Relaxed point defects in Nb3B2 (P4/mbm)

Each is one defect in a periodic cell, named by the atoms that it adds and removes. Nearby atoms may have rearranged, and its site needn't be the most stable one. Unless it was free, the lattice is the bulk crystal's, which may come from another functional.

Cu in place of one Nb atom (B24CuNb35), relaxed in r2SCAN:
60
Lattice="-6.2058 -6.2058 -3.2963 -12.4117 0 -6.5926 0 0 -9.8889" pbc="T T T"
Nb -16.623 -5.114 -18.135
Nb -18.613 -6.203 -16.475
B -14.87 -5.545 -16.491
B -13.072 -2.461 -16.481
Nb -16.623 -5.097 -14.83
Nb -10.416 -5.083 -14.833
Nb -13.52 -4.21 -14.832
Nb -11.316 -1.988 -14.842
Nb -18.614 -6.204 -13.189
Nb -12.408 -6.202 -13.184
B -14.866 -5.546 -13.173
B -8.664 -5.54 -13.185
B -11.751 -3.742 -13.194
Nb -15.51 -3.101 -13.184
Nb -9.3 -3.106 -13.184
B -6.848 -2.46 -13.183
B -13.066 -2.444 -13.188
B -9.96 -0.657 -13.188
Nb -16.622 -5.111 -11.526
Nb -10.415 -5.09 -11.535
Nb -13.514 -4.206 -11.533
Nb -7.292 -4.211 -11.542
Nb -11.302 -1.987 -11.538
Nb -5.084 -1.985 -11.537
Nb -8.198 -1.103 -11.538
Cu -18.614 -6.204 -9.887
Nb -12.407 -6.205 -9.887
B -14.87 -5.558 -9.885
B -8.648 -5.545 -9.894
B -5.543 -3.755 -9.894
B -11.75 -3.745 -9.875
Nb -15.516 -3.107 -9.887
Nb -9.305 -3.101 -9.888
Nb -3.093 -3.094 -9.888
B -6.86 -2.457 -9.9
B -13.066 -2.446 -9.881
B -9.961 -0.656 -9.881
B -3.74 -0.644 -9.889
Nb -10.411 -5.098 -8.237
Nb -13.526 -4.216 -8.238
Nb -7.308 -4.214 -8.237
Nb -11.317 -1.99 -8.232
Nb -5.095 -1.995 -8.242
Nb -8.194 -1.111 -8.239
Nb -1.987 -1.09 -8.249
Nb -12.407 -6.203 -6.591
B -8.649 -5.544 -6.587
B -5.543 -3.757 -6.586
B -11.762 -3.742 -6.592
Nb -9.309 -3.095 -6.591
B -6.859 -2.46 -6.581
B -9.945 -0.661 -6.59
B -3.744 -0.655 -6.602
Nb -7.292 -4.213 -4.933
Nb -5.09 -1.992 -4.943
Nb -8.193 -1.117 -4.941
Nb -1.986 -1.105 -4.945
B -5.537 -3.74 -3.294
B -3.739 -0.656 -3.284
Nb -1.986 -1.087 -1.64

Cu in place of one B atom (B23CuNb36), relaxed in r2SCAN:
60
Lattice="-6.2058 -6.2058 -3.2963 -12.4117 0 -6.5926 0 0 -9.8889" pbc="T T T"
Nb -16.619 -5.105 -18.128
Nb -18.613 -6.204 -16.483
Nb -12.457 -6.186 -16.478
B -14.873 -5.549 -16.48
B -13.058 -2.449 -16.475
Nb -16.616 -5.099 -14.831
Nb -10.422 -5.03 -14.786
Nb -13.526 -4.205 -14.83
Nb -11.306 -1.987 -14.831
Nb -12.408 -6.204 -13.186
Nb -6.203 -6.203 -13.178
B -14.859 -5.552 -13.184
B -8.653 -5.549 -13.179
B -11.759 -3.75 -13.182
Nb -9.305 -3.1 -13.179
B -13.057 -2.452 -13.186
B -6.857 -2.447 -13.182
B -9.961 -0.653 -13.182
Nb -16.622 -5.102 -11.536
Nb -10.408 -5.101 -11.534
Nb -13.512 -4.219 -11.536
Nb -7.316 -4.215 -11.536
Nb -11.293 -1.997 -11.537
Nb -5.144 -2.042 -11.491
Nb -8.205 -1.104 -11.535
B -14.856 -5.564 -9.888
B -8.651 -5.552 -9.892
B -11.756 -3.751 -9.893
B -5.551 -3.766 -9.879
Nb -15.494 -3.151 -9.889
Nb -9.304 -3.101 -9.891
Nb -3.103 -3.099 -9.888
B -13.058 -2.45 -9.89
B -6.866 -2.449 -9.879
B -9.954 -0.654 -9.888
B -3.749 -0.646 -9.907
Nb -12.392 -0.003 -9.89
Nb -10.42 -5.031 -8.286
Nb -13.516 -4.209 -8.239
Nb -7.3 -4.201 -8.238
Nb -11.297 -1.989 -8.239
Nb -5.093 -1.992 -8.24
Nb -8.2 -1.102 -8.24
Nb -1.997 -1.102 -8.24
B -8.551 -5.451 -6.593
B -11.758 -3.751 -6.588
B -5.548 -3.762 -6.602
Nb -9.31 -3.087 -6.592
Nb -3.101 -3.101 -6.588
B -6.864 -2.447 -6.603
B -9.962 -0.653 -6.592
B -3.747 -0.65 -6.573
Nb -6.2 -0.002 -6.591
Nb -5.144 -2.043 -4.989
Nb -1.923 -1.115 -4.988
Nb -7.307 -4.204 -4.943
Nb -8.204 -1.109 -4.943
B -5.549 -3.755 -3.293
Cu -3.781 -0.681 -3.295
Nb -1.927 -1.112 -1.601

Au in place of one Nb atom (AuB24Nb35), relaxed in r2SCAN:
60
Lattice="-6.2058 -6.2058 -3.2963 -12.4117 0 -6.5926 0 0 -9.8889" pbc="T T T"
Nb -16.598 -5.101 -18.118
B -14.868 -5.548 -16.487
B -13.085 -2.503 -16.483
Nb -16.627 -5.099 -14.831
Nb -10.424 -5.09 -14.837
Nb -13.522 -4.217 -14.829
Nb -11.305 -2.019 -14.824
Nb -12.413 -6.204 -13.185
B -14.864 -5.548 -13.178
B -8.709 -5.534 -13.186
B -11.754 -3.75 -13.191
Nb -9.305 -3.107 -13.181
B -6.857 -2.453 -13.184
B -13.07 -2.449 -13.188
B -9.962 -0.659 -13.187
Nb -16.598 -5.096 -11.547
Nb -10.424 -5.095 -11.533
Nb -13.513 -4.208 -11.535
Nb -7.312 -4.186 -11.525
Nb -11.305 -1.988 -11.539
Nb -5.092 -1.984 -11.535
Nb -8.203 -1.101 -11.538
B -14.864 -5.555 -9.888
B -8.654 -5.547 -9.893
B -11.753 -3.753 -9.881
B -5.547 -3.756 -9.893
Nb -15.518 -3.108 -9.892
Nb -9.309 -3.103 -9.889
Nb -3.099 -3.098 -9.886
B -6.865 -2.453 -9.897
B -13.07 -2.45 -9.885
B -9.963 -0.658 -9.885
B -3.754 -0.651 -9.89
Nb -11.305 -2.02 -8.253
Nb -10.415 -5.105 -8.239
Nb -13.525 -4.222 -8.243
Nb -7.312 -4.218 -8.239
Nb -5.104 -1.998 -8.243
Nb -8.194 -1.111 -8.244
Nb -2.02 -1.11 -8.231
B -8.655 -5.547 -6.591
B -11.761 -3.753 -6.594
B -5.548 -3.757 -6.59
Nb -9.312 -3.099 -6.596
Nb -3.103 -3.103 -6.593
B -6.863 -2.456 -6.587
B -9.909 -0.672 -6.592
B -3.754 -0.658 -6.6
Nb -6.204 -0.001 -6.593
Nb 0 0.001 -6.595
Nb -7.313 -4.187 -4.953
Nb -5.096 -1.989 -4.949
Nb -8.193 -1.116 -4.94
Nb -1.99 -1.107 -4.947
B -5.532 -3.703 -3.295
B -3.749 -0.658 -3.291
Nb -6.206 0 -3.296
Nb 0 -0.001 -3.294
Nb -2.02 -1.104 -1.66
Au 0 0 0

Au in place of one B atom (AuB23Nb36), relaxed in r2SCAN:
60
Lattice="-6.2058 -6.2058 -3.2963 -12.4117 0 -6.5926 0 0 -9.8889" pbc="T T T"
Nb -18.608 -6.198 -19.762
Nb -16.622 -5.111 -18.127
Nb -18.604 -6.201 -16.491
Nb -12.507 -6.169 -16.477
B -14.884 -5.547 -16.479
B -13.052 -2.453 -16.463
Nb -16.615 -5.1 -14.83
Nb -13.535 -4.206 -14.827
Nb -11.304 -1.986 -14.83
Nb -10.443 -4.975 -14.733
Nb -12.412 -6.204 -13.184
B -14.862 -5.554 -13.184
B -8.651 -5.548 -13.174
B -11.763 -3.744 -13.175
Nb -15.513 -3.104 -13.183
Nb -9.301 -3.092 -13.171
B -13.051 -2.457 -13.192
B -6.86 -2.447 -13.18
B -9.964 -0.656 -13.181
Nb -16.625 -5.106 -11.539
Nb -10.407 -5.099 -11.534
Nb -13.512 -4.228 -11.539
Nb -7.319 -4.218 -11.535
Nb -5.182 -2.079 -11.453
Nb -11.29 -1.995 -11.538
Nb -8.211 -1.106 -11.533
B -14.854 -5.577 -9.889
B -8.65 -5.551 -9.896
B -5.552 -3.779 -9.87
B -11.76 -3.744 -9.904
Nb -15.478 -3.201 -9.891
Nb -9.302 -3.092 -9.898
Nb -3.105 -3.1 -9.885
B -13.054 -2.452 -9.895
B -6.88 -2.449 -9.871
B -9.957 -0.656 -9.888
B -3.75 -0.645 -9.893
Nb -12.386 -0.008 -9.891
Nb -10.44 -4.978 -8.34
Nb -13.518 -4.212 -8.239
Nb -7.295 -4.196 -8.245
Nb -11.298 -1.988 -8.239
Nb -5.092 -1.99 -8.241
Nb -8.203 -1.101 -8.24
Nb -1.995 -1.101 -8.24
B -8.472 -5.374 -6.594
B -5.549 -3.775 -6.613
B -11.76 -3.748 -6.583
Nb -9.314 -3.081 -6.592
B -6.877 -2.449 -6.614
B -9.967 -0.659 -6.593
B -3.747 -0.651 -6.588
Nb -6.201 -0.005 -6.594
Nb -5.179 -2.079 -5.028
Nb -1.869 -1.137 -5.04
Nb -7.303 -4.201 -4.937
Nb -8.207 -1.113 -4.945
B -5.55 -3.758 -3.291
Au -3.775 -0.675 -3.294
Nb -1.872 -1.131 -1.546

W in place of one Nb atom (B24Nb35W), relaxed in r2SCAN:
60
Lattice="-6.2058 -6.2058 -3.2963 -12.4117 0 -6.5926 0 0 -9.8889" pbc="T T T"
Nb -16.628 -5.102 -18.133
Nb -18.613 -6.203 -16.481
B -14.857 -5.547 -16.481
B -13.06 -2.417 -16.48
Nb -16.618 -5.097 -14.831
Nb -10.405 -5.094 -14.831
Nb -13.513 -4.203 -14.831
Nb -11.307 -1.983 -14.839
Nb -18.614 -6.204 -13.182
Nb -12.404 -6.203 -13.184
B -8.62 -5.551 -13.185
B -14.855 -5.549 -13.184
B -11.75 -3.754 -13.185
Nb -15.51 -3.101 -13.184
Nb -9.301 -3.103 -13.184
B -6.856 -2.454 -13.184
B -13.063 -2.445 -13.183
B -9.961 -0.654 -13.184
Nb -16.627 -5.101 -11.529
Nb -10.406 -5.095 -11.534
Nb -13.515 -4.208 -11.536
Nb -7.302 -4.218 -11.54
Nb -11.302 -1.992 -11.536
Nb -5.093 -1.998 -11.538
Nb -8.198 -1.106 -11.536
W -18.613 -6.203 -9.887
Nb -12.411 -6.204 -9.887
B -14.864 -5.549 -9.887
B -8.649 -5.548 -9.887
B -11.753 -3.755 -9.887
B -5.545 -3.757 -9.888
Nb -15.513 -3.104 -9.888
Nb -9.305 -3.101 -9.888
Nb -3.096 -3.097 -9.887
B -13.064 -2.445 -9.888
B -6.856 -2.446 -9.887
B -9.96 -0.653 -9.887
B -3.744 -0.652 -9.887
Nb -10.412 -5.096 -8.239
Nb -13.516 -4.203 -8.237
Nb -7.307 -4.209 -8.239
Nb -11.307 -1.983 -8.235
Nb -5.094 -1.993 -8.239
Nb -8.204 -1.106 -8.24
Nb -1.983 -1.099 -8.246
Nb -12.407 -6.204 -6.591
B -8.648 -5.547 -6.592
B -5.546 -3.757 -6.592
B -11.753 -3.747 -6.591
Nb -9.309 -3.098 -6.591
B -6.859 -2.448 -6.59
B -9.988 -0.65 -6.591
B -3.754 -0.653 -6.591
Nb -7.302 -4.219 -4.936
Nb -5.096 -1.998 -4.944
Nb -8.205 -1.107 -4.944
Nb -1.991 -1.104 -4.944
B -5.549 -3.784 -3.296
B -3.752 -0.654 -3.293
Nb -1.981 -1.099 -1.642

W in place of one B atom (B23Nb36W), relaxed in r2SCAN:
60
Lattice="-6.2058 -6.2058 -3.2963 -12.4117 0 -6.5926 0 0 -9.8889" pbc="T T T"
Nb -16.627 -5.115 -18.11
Nb -18.58 -6.197 -16.502
B -14.865 -5.552 -16.473
B -13.075 -2.44 -16.464
Nb -16.604 -5.102 -14.831
Nb -10.414 -5.062 -14.785
Nb -13.527 -4.212 -14.82
Nb -11.303 -1.997 -14.828
B -8.659 -5.556 -13.168
B -14.863 -5.541 -13.177
B -11.751 -3.772 -13.182
Nb -9.312 -3.109 -13.175
B -13.035 -2.486 -13.215
B -6.903 -2.469 -13.156
B -9.953 -0.66 -13.174
Nb -6.245 -0.001 -13.146
Nb -16.633 -5.108 -11.531
Nb -10.415 -5.105 -11.517
Nb -13.52 -4.217 -11.535
Nb -7.323 -4.223 -11.523
Nb -11.278 -2.001 -11.547
Nb -5.142 -2.038 -11.487
Nb -8.213 -1.115 -11.518
Nb -12.403 -6.205 -9.857
B -14.855 -5.564 -9.884
B -8.626 -5.525 -9.921
B -5.544 -3.76 -9.873
B -11.777 -3.729 -9.919
Nb -9.295 -3.067 -9.903
Nb -3.106 -3.107 -9.873
B -13.046 -2.462 -9.886
B -6.861 -2.443 -9.871
B -3.761 -0.656 -9.869
B -9.962 -0.647 -9.884
Nb -12.385 -0.004 -9.881
Nb -6.211 -0.002 -9.875
Nb -0.005 -0.003 -9.872
Nb -15.513 -3.146 -9.848
Nb -10.448 -4.848 -8.336
Nb -13.511 -4.204 -8.221
Nb -7.286 -4.185 -8.249
Nb -11.31 -1.963 -8.239
Nb -5.096 -1.993 -8.22
Nb -8.207 -1.09 -8.237
Nb -2.002 -1.109 -8.219
B -5.558 -3.813 -6.643
B -11.783 -3.727 -6.577
Nb -9.319 -3.072 -6.581
Nb -3.104 -3.093 -6.562
B -6.92 -2.454 -6.642
B -9.969 -0.65 -6.584
B -8.536 -5.427 -6.521
B -3.742 -0.639 -6.469
Nb -5.312 -2.209 -5.015
Nb -1.744 -1.144 -5.04
Nb -7.339 -4.233 -4.922
Nb -8.214 -1.116 -4.939
W -3.801 -0.699 -3.766
B -5.57 -3.802 -3.269
Nb -1.963 -1.101 -1.596

Ru in place of one Nb atom (B24Nb35Ru), relaxed in r2SCAN:
60
Lattice="-6.2058 -6.2058 -3.2963 -12.4117 0 -6.5926 0 0 -9.8889" pbc="T T T"
Nb -16.628 -5.105 -18.127
Nb -18.613 -6.203 -16.481
B -14.86 -5.542 -16.485
B -13.057 -2.405 -16.48
Nb -16.622 -5.095 -14.832
Nb -10.405 -5.091 -14.834
Nb -13.515 -4.202 -14.828
Nb -11.31 -1.986 -14.833
Nb -18.614 -6.204 -13.182
Nb -12.401 -6.202 -13.185
B -8.609 -5.553 -13.185
B -14.856 -5.546 -13.18
B -11.746 -3.751 -13.189
Nb -15.51 -3.1 -13.184
Nb -9.294 -3.107 -13.185
B -6.856 -2.464 -13.184
B -13.064 -2.445 -13.18
B -9.961 -0.657 -13.181
Nb -16.624 -5.102 -11.536
Nb -10.407 -5.092 -11.531
Nb -13.513 -4.207 -11.536
Nb -7.301 -4.215 -11.535
Nb -11.301 -1.988 -11.537
Nb -5.088 -1.996 -11.536
Nb -8.197 -1.103 -11.537
Ru -18.613 -6.203 -9.888
Nb -12.414 -6.205 -9.886
B -14.874 -5.549 -9.886
B -8.649 -5.546 -9.884
B -11.751 -3.754 -9.882
B -5.541 -3.756 -9.885
Nb -15.518 -3.113 -9.886
Nb -9.305 -3.101 -9.888
Nb -3.091 -3.088 -9.889
B -13.068 -2.446 -9.89
B -6.858 -2.447 -9.892
B -9.96 -0.655 -9.891
B -3.735 -0.652 -9.888
Nb -10.412 -5.099 -8.238
Nb -13.522 -4.205 -8.239
Nb -7.309 -4.214 -8.238
Nb -11.309 -1.987 -8.24
Nb -5.097 -1.994 -8.239
Nb -8.203 -1.108 -8.243
Nb -1.985 -1.097 -8.239
Nb -12.408 -6.204 -6.591
B -8.649 -5.544 -6.594
B -5.545 -3.757 -6.595
B -11.753 -3.738 -6.59
Nb -9.316 -3.094 -6.59
B -6.864 -2.45 -6.586
B -3.753 -0.655 -6.595
B -9.999 -0.649 -6.591
Nb -7.3 -4.216 -4.942
Nb -5.095 -1.999 -4.947
Nb -8.205 -1.11 -4.941
Nb -1.987 -1.105 -4.943
B -5.551 -3.796 -3.295
B -3.748 -0.658 -3.289
Nb -1.981 -1.095 -1.647

Ru in place of one B atom (B23Nb36Ru), relaxed in r2SCAN:
60
Lattice="-6.2058 -6.2058 -3.2963 -12.4117 0 -6.5926 0 0 -9.8889" pbc="T T T"
Nb -16.625 -5.105 -18.123
Nb -18.605 -6.204 -16.484
Nb -12.464 -6.197 -16.483
B -14.866 -5.553 -16.482
Nb -15.508 -3.104 -16.472
B -13.051 -2.453 -16.474
Nb -16.609 -5.105 -14.832
Nb -13.516 -4.206 -14.821
Nb -11.302 -1.985 -14.828
Nb -10.392 -5.007 -14.745
Nb -12.408 -6.202 -13.175
Nb -6.198 -6.199 -13.176
B -14.859 -5.551 -13.185
B -8.647 -5.55 -13.171
B -11.76 -3.747 -13.176
Nb -15.51 -3.103 -13.19
Nb -9.299 -3.094 -13.172
B -13.055 -2.455 -13.185
B -6.867 -2.452 -13.177
B -9.955 -0.656 -13.182
Nb -16.628 -5.098 -11.542
Nb -10.408 -5.101 -11.533
Nb -13.516 -4.217 -11.539
Nb -7.319 -4.222 -11.534
Nb -11.294 -1.997 -11.538
Nb -8.205 -1.117 -11.526
Nb -5.161 -2.072 -11.437
Nb -12.407 -6.202 -9.896
B -14.858 -5.558 -9.889
B -8.644 -5.553 -9.898
B -5.546 -3.779 -9.866
B -11.759 -3.746 -9.897
Nb -15.504 -3.148 -9.893
Nb -9.304 -3.092 -9.897
B -13.061 -2.448 -9.892
B -6.88 -2.445 -9.867
B -9.957 -0.654 -9.886
B -3.742 -0.649 -9.879
Nb -12.379 -0.005 -9.893
Nb -10.386 -5.017 -8.323
Nb -13.507 -4.197 -8.247
Nb -7.296 -4.197 -8.247
Nb -11.293 -1.985 -8.241
Nb -5.094 -1.991 -8.241
Nb -8.207 -1.095 -8.239
Nb -1.987 -1.105 -8.24
B -8.511 -5.437 -6.594
B -5.549 -3.778 -6.618
B -11.759 -3.749 -6.587
Nb -9.311 -3.075 -6.593
B -6.879 -2.449 -6.618
B -3.743 -0.655 -6.599
B -9.966 -0.65 -6.595
Nb -5.163 -2.069 -5.044
Nb -8.206 -1.116 -4.955
Nb -1.912 -1.106 -5.005
Nb -7.307 -4.202 -4.938
B -5.556 -3.762 -3.291
Ru -3.899 -0.681 -3.277
Nb -1.913 -1.098 -1.583

Pt in place of one Nb atom (B24Nb35Pt), relaxed in r2SCAN:
60
Lattice="-6.2058 -6.2058 -3.2963 -12.4117 0 -6.5926 0 0 -9.8889" pbc="T T T"
Nb -16.609 -5.102 -18.117
B -14.867 -5.546 -16.487
B -13.07 -2.444 -16.482
Nb -16.627 -5.097 -14.832
Nb -10.417 -5.093 -14.837
Nb -13.519 -4.211 -14.828
Nb -11.306 -2.01 -14.823
Nb -12.407 -6.205 -13.186
B -14.86 -5.548 -13.18
B -8.652 -5.547 -13.185
B -11.751 -3.751 -13.19
Nb -9.3 -3.11 -13.184
B -6.858 -2.464 -13.184
B -13.069 -2.449 -13.184
B -9.962 -0.66 -13.184
Nb -16.605 -5.097 -11.547
Nb -10.419 -5.095 -11.532
Nb -13.513 -4.208 -11.536
Nb -7.311 -4.195 -11.525
Nb -11.303 -1.988 -11.539
Nb -5.092 -1.991 -11.535
Nb -8.202 -1.102 -11.538
Nb -6.206 -6.205 -9.895
B -14.876 -5.554 -9.888
B -8.656 -5.548 -9.888
B -11.754 -3.755 -9.882
B -5.545 -3.755 -9.889
Nb -15.523 -3.114 -9.891
Nb -9.309 -3.103 -9.889
Nb -3.094 -3.092 -9.887
B -13.073 -2.451 -9.889
B -6.863 -2.451 -9.896
B -9.962 -0.658 -9.889
B -3.741 -0.652 -9.89
Nb -11.306 -2.011 -8.253
Nb -10.415 -5.104 -8.24
Nb -13.526 -4.215 -8.243
Nb -7.315 -4.218 -8.239
Nb -5.105 -1.998 -8.242
Nb -8.198 -1.111 -8.246
Nb -2.012 -1.109 -8.23
B -8.656 -5.546 -6.594
B -5.548 -3.757 -6.593
B -11.76 -3.742 -6.594
Nb -9.318 -3.096 -6.594
Nb -3.103 -3.103 -6.593
B -6.866 -2.455 -6.588
B -9.966 -0.659 -6.593
B -3.757 -0.658 -6.598
Nb -6.21 -0.001 -6.592
Nb -7.311 -4.195 -4.955
Nb -5.099 -1.994 -4.949
Nb -8.201 -1.113 -4.941
Nb -1.991 -1.109 -4.946
B -5.547 -3.762 -3.295
B -3.751 -0.66 -3.291
Nb -6.206 0 -3.296
Nb 0 -0.001 -3.291
Nb -2.008 -1.104 -1.661
Pt 0 0 0

Pt in place of one B atom (B23Nb36Pt), relaxed in r2SCAN:
60
Lattice="-6.2058 -6.2058 -3.2963 -12.4117 0 -6.5926 0 0 -9.8889" pbc="T T T"
Nb -16.626 -5.111 -18.127
Nb -18.607 -6.203 -16.492
Nb -12.49 -6.184 -16.479
B -14.879 -5.551 -16.482
B -13.056 -2.457 -16.467
Nb -16.618 -5.105 -14.832
Nb -13.535 -4.21 -14.828
Nb -11.307 -1.991 -14.831
Nb -10.436 -4.992 -14.737
Nb -6.2 -6.2 -13.171
B -14.866 -5.556 -13.186
B -8.655 -5.55 -13.175
B -11.767 -3.749 -13.178
Nb -9.303 -3.095 -13.173
B -13.057 -2.459 -13.192
B -6.864 -2.453 -13.181
B -9.963 -0.657 -13.183
Nb -16.631 -5.105 -11.542
Nb -10.412 -5.1 -11.535
Nb -13.518 -4.224 -11.541
Nb -7.324 -4.221 -11.536
Nb -11.297 -1.997 -11.54
Nb -8.212 -1.111 -11.533
Nb -5.178 -2.074 -11.449
B -14.859 -5.571 -9.89
B -8.654 -5.554 -9.897
B -5.555 -3.781 -9.871
B -11.765 -3.746 -9.903
Nb -15.494 -3.182 -9.893
Nb -9.307 -3.094 -9.899
Nb -3.107 -3.104 -9.884
B -13.06 -2.454 -9.896
B -6.885 -2.451 -9.871
B -9.962 -0.657 -9.889
B -3.753 -0.648 -9.884
Nb -12.39 -0.01 -9.893
Nb -6.21 -0.001 -9.885
Nb -10.433 -4.995 -8.338
Nb -13.517 -4.208 -8.241
Nb -7.301 -4.2 -8.247
Nb -11.302 -1.989 -8.241
Nb -5.098 -1.995 -8.242
Nb -8.209 -1.102 -8.24
Nb -1.997 -1.103 -8.241
B -8.501 -5.4 -6.594
B -11.763 -3.751 -6.585
B -5.554 -3.779 -6.615
Nb -9.319 -3.083 -6.594
Nb -3.106 -3.106 -6.595
B -6.882 -2.452 -6.616
B -9.97 -0.657 -6.594
B -3.751 -0.653 -6.599
Nb -6.205 -0.005 -6.598
Nb -5.177 -2.075 -5.033
Nb -1.889 -1.128 -5.039
Nb -7.309 -4.204 -4.94
Nb -8.207 -1.116 -4.949
B -5.557 -3.76 -3.293
Pt -3.79 -0.687 -3.294
Nb -1.891 -1.122 -1.551

Mo in place of one Nb atom (B24MoNb35), relaxed in r2SCAN:
60
Lattice="-6.2058 -6.2058 -3.2963 -12.4117 0 -6.5926 0 0 -9.8889" pbc="T T T"
Nb -16.63 -5.103 -18.134
Nb -18.613 -6.203 -16.478
B -14.858 -5.548 -16.482
B -13.061 -2.426 -16.48
Nb -16.618 -5.096 -14.831
Nb -10.407 -5.093 -14.832
Nb -13.514 -4.204 -14.83
Nb -11.309 -1.981 -14.84
Nb -18.614 -6.204 -13.185
Nb -12.405 -6.203 -13.184
B -14.857 -5.549 -13.182
B -8.63 -5.55 -13.185
B -11.751 -3.753 -13.187
Nb -15.51 -3.101 -13.184
Nb -9.3 -3.103 -13.184
B -6.856 -2.453 -13.184
B -13.063 -2.445 -13.183
B -9.961 -0.654 -13.184
Nb -16.629 -5.103 -11.528
Nb -10.408 -5.094 -11.534
Nb -13.515 -4.208 -11.536
Nb -7.301 -4.22 -11.542
Nb -11.302 -1.992 -11.536
Nb -5.092 -1.996 -11.537
Nb -8.198 -1.106 -11.536
Mo -18.613 -6.203 -9.887
Nb -12.41 -6.204 -9.887
B -14.862 -5.55 -9.887
B -8.649 -5.547 -9.888
B -11.753 -3.754 -9.885
B -5.544 -3.756 -9.888
Nb -15.512 -3.105 -9.887
Nb -9.305 -3.101 -9.888
Nb -3.096 -3.096 -9.889
B -13.064 -2.445 -9.888
B -6.856 -2.448 -9.889
B -9.96 -0.654 -9.887
B -3.745 -0.652 -9.887
Nb -10.412 -5.095 -8.238
Nb -13.517 -4.205 -8.238
Nb -7.308 -4.209 -8.238
Nb -11.309 -1.982 -8.233
Nb -5.094 -1.993 -8.239
Nb -8.203 -1.107 -8.241
Nb -1.981 -1.097 -8.247
Nb -12.407 -6.204 -6.591
B -8.649 -5.547 -6.592
B -5.546 -3.757 -6.592
B -11.754 -3.748 -6.591
Nb -9.309 -3.098 -6.591
B -6.859 -2.449 -6.588
B -9.979 -0.652 -6.591
B -3.752 -0.653 -6.593
Nb -7.301 -4.221 -4.934
Nb -5.095 -1.997 -4.944
Nb -8.203 -1.108 -4.943
Nb -1.992 -1.105 -4.944
B -5.547 -3.774 -3.296
B -3.751 -0.654 -3.292
Nb -1.979 -1.097 -1.64

Mo in place of one B atom (B23MoNb36), relaxed in r2SCAN:
60
Lattice="-6.2058 -6.2058 -3.2963 -12.4117 0 -6.5926 0 0 -9.8889" pbc="T T T"
Nb -16.621 -5.11 -18.108
Nb -18.575 -6.196 -16.499
B -14.855 -5.55 -16.47
Nb -15.513 -3.104 -16.464
B -13.07 -2.438 -16.462
Nb -16.599 -5.098 -14.829
Nb -10.411 -5.063 -14.786
Nb -13.521 -4.21 -14.819
Nb -11.298 -1.994 -14.826
Nb -12.412 -6.205 -13.169
B -8.656 -5.555 -13.167
B -14.858 -5.536 -13.174
B -11.746 -3.768 -13.18
Nb -9.308 -3.107 -13.175
B -13.031 -2.481 -13.212
B -6.9 -2.469 -13.152
B -9.946 -0.656 -13.172
Nb -6.226 -0.004 -13.147
Nb -16.627 -5.105 -11.527
Nb -10.41 -5.102 -11.515
Nb -13.515 -4.212 -11.53
Nb -7.32 -4.222 -11.52
Nb -11.273 -1.997 -11.545
Nb -5.14 -2.038 -11.481
Nb -8.206 -1.111 -11.516
Nb -12.395 -6.204 -9.851
B -14.849 -5.557 -9.881
B -8.623 -5.524 -9.915
B -5.541 -3.758 -9.871
B -11.771 -3.726 -9.914
Nb -9.292 -3.065 -9.901
B -13.042 -2.459 -9.881
B -6.858 -2.441 -9.869
B -3.758 -0.654 -9.871
B -9.955 -0.642 -9.882
Nb -12.382 -0.001 -9.879
Nb -0.001 0 -9.872
Nb -15.516 -3.129 -9.848
Nb -10.443 -4.846 -8.325
Nb -13.507 -4.202 -8.219
Nb -7.282 -4.183 -8.247
Nb -11.304 -1.961 -8.237
Nb -5.092 -1.991 -8.22
Nb -8.202 -1.086 -8.235
Nb -1.997 -1.106 -8.217
B -5.554 -3.81 -6.64
B -11.777 -3.725 -6.574
Nb -9.314 -3.071 -6.58
Nb -3.101 -3.086 -6.556
B -6.915 -2.452 -6.639
B -9.962 -0.644 -6.581
B -8.546 -5.44 -6.526
B -3.738 -0.636 -6.478
Nb -5.314 -2.213 -5.009
Nb -1.739 -1.141 -5.031
Nb -7.338 -4.234 -4.923
Nb -8.208 -1.112 -4.935
Mo -3.809 -0.709 -3.809
B -5.568 -3.8 -3.265
Nb -1.961 -1.101 -1.599

Sc in place of one Nb atom (B24Nb35Sc), relaxed in r2SCAN:
60
Lattice="-6.2058 -6.2058 -3.2963 -12.4117 0 -6.5926 0 0 -9.8889" pbc="T T T"
Nb -16.596 -5.092 -18.111
B -14.861 -5.552 -16.481
Nb -15.514 -3.106 -16.481
B -13.059 -2.466 -16.48
Nb -16.623 -5.103 -14.834
Nb -10.422 -5.1 -14.833
Nb -13.519 -4.216 -14.835
Nb -11.295 -2.02 -14.815
B -14.862 -5.551 -13.187
B -8.674 -5.558 -13.186
B -11.759 -3.758 -13.184
Nb -9.313 -3.104 -13.184
B -13.064 -2.452 -13.184
B -6.857 -2.448 -13.184
B -9.959 -0.652 -13.185
Nb -16.598 -5.091 -11.555
Nb -10.422 -5.099 -11.539
Nb -13.517 -4.208 -11.535
Nb -7.32 -4.186 -11.519
Nb -11.309 -1.996 -11.539
Nb -5.101 -1.99 -11.539
Nb -8.203 -1.105 -11.539
B -14.86 -5.554 -9.888
B -8.657 -5.554 -9.888
B -11.757 -3.756 -9.89
B -5.556 -3.755 -9.888
Nb -9.309 -3.103 -9.889
B -13.062 -2.451 -9.89
B -6.861 -2.45 -9.888
B -9.961 -0.652 -9.89
B -3.758 -0.652 -9.889
Nb -6.208 0 -9.888
Nb -11.298 -2.02 -8.259
Nb -10.414 -5.1 -8.239
Nb -13.517 -4.216 -8.239
Nb -7.309 -4.21 -8.239
Nb -5.1 -1.998 -8.243
Nb -8.195 -1.107 -8.239
Nb -2.02 -1.115 -8.223
B -8.659 -5.554 -6.593
B -11.76 -3.758 -6.594
B -5.554 -3.754 -6.594
Nb -9.305 -3.102 -6.594
Nb -3.103 -3.103 -6.593
B -6.859 -2.448 -6.594
B -3.755 -0.655 -6.591
B -9.943 -0.647 -6.591
Nb -6.203 0 -6.593
Nb 0 0 -6.601
Nb -7.322 -4.186 -4.963
Nb -5.098 -1.99 -4.943
Nb -8.195 -1.106 -4.945
Nb -1.995 -1.103 -4.944
B -5.559 -3.739 -3.298
Nb -3.104 -3.1 -3.297
B -3.756 -0.654 -3.297
Nb -6.206 0 -3.296
Nb 0 0 -3.288
Nb -2.021 -1.114 -1.667
Sc 0 0 0
